Relaxed crystal structures

BeZnSn2As4 (I-4), relaxed in r2SCAN+rVV10:
{"group": "I-4", "cell": {"a": 5.707, "c": 11.513}, "sites": [["Be", "2a", 0, 0, 0], ["Zn", "2c", 0, 0.5, 0.25], ["Sn", "2b", 0, 0, 0.5], ["Sn", "2d", 0, 0.5, 0.75], ["As", "8g", 0.2113, 0.2362, 0.1197]]}

Cu2BeSnS4 (I-42m), relaxed in r2SCAN+rVV10:
{"group": "I-42m", "cell": {"a": 5.213, "c": 10.663}, "sites": [["Cu", "4d", 0, 0.5, 0.25], ["Be", "2a", 0, 0, 0], ["Sn", "2b", 0, 0, 0.5], ["S", "8i", 0.2239, 0.2239, 0.1257]]}

Cu2BeSnS4 (I-4), relaxed in r2SCAN+rVV10:
{"group": "I-4", "cell": {"a": 5.286, "c": 10.398}, "sites": [["Cu", "2a", 0, 0, 0], ["Sn", "2b", 0, 0, 0.5], ["Cu", "2c", 0, 0.5, 0.25], ["Be", "2d", 0, 0.5, 0.75], ["S", "8g", 0.2524, 0.2235, 0.137]]}

CuBe2GaTe4 (I-42m), relaxed in r2SCAN+rVV10:
{"group": "I-42m", "cell": {"a": 5.818, "c": 11.63}, "sites": [["Cu", "2a", 0, 0, 0], ["Be", "4d", 0, 0.5, 0.25], ["Ga", "2b", 0, 0, 0.5], ["Te", "8i", 0.2443, 0.2443, 0.1332]]}

CuBe2GaTe4 (I-4), relaxed in r2SCAN+rVV10:
{"group": "I-4", "cell": {"a": 5.816, "c": 11.59}, "sites": [["Be", "2a", 0, 0, 0], ["Ga", "2b", 0, 0, 0.5], ["Be", "2c", 0, 0.5, 0.25], ["Cu", "2d", 0, 0.5, 0.75], ["Te", "8g", 0.2292, 0.2444, 0.1287]]}

K4BeP2 (R-3m), relaxed in r2SCAN+rVV10:
{"group": "R-3m", "cell": {"a": 5.529, "c": 25.056}, "sites": [["K", "6c", 0, 0, 0.2085], ["K", "6c", 0, 0, 0.3761], ["Be", "3a", 0, 0, 0], ["P", "6c", 0, 0, 0.0791]]}
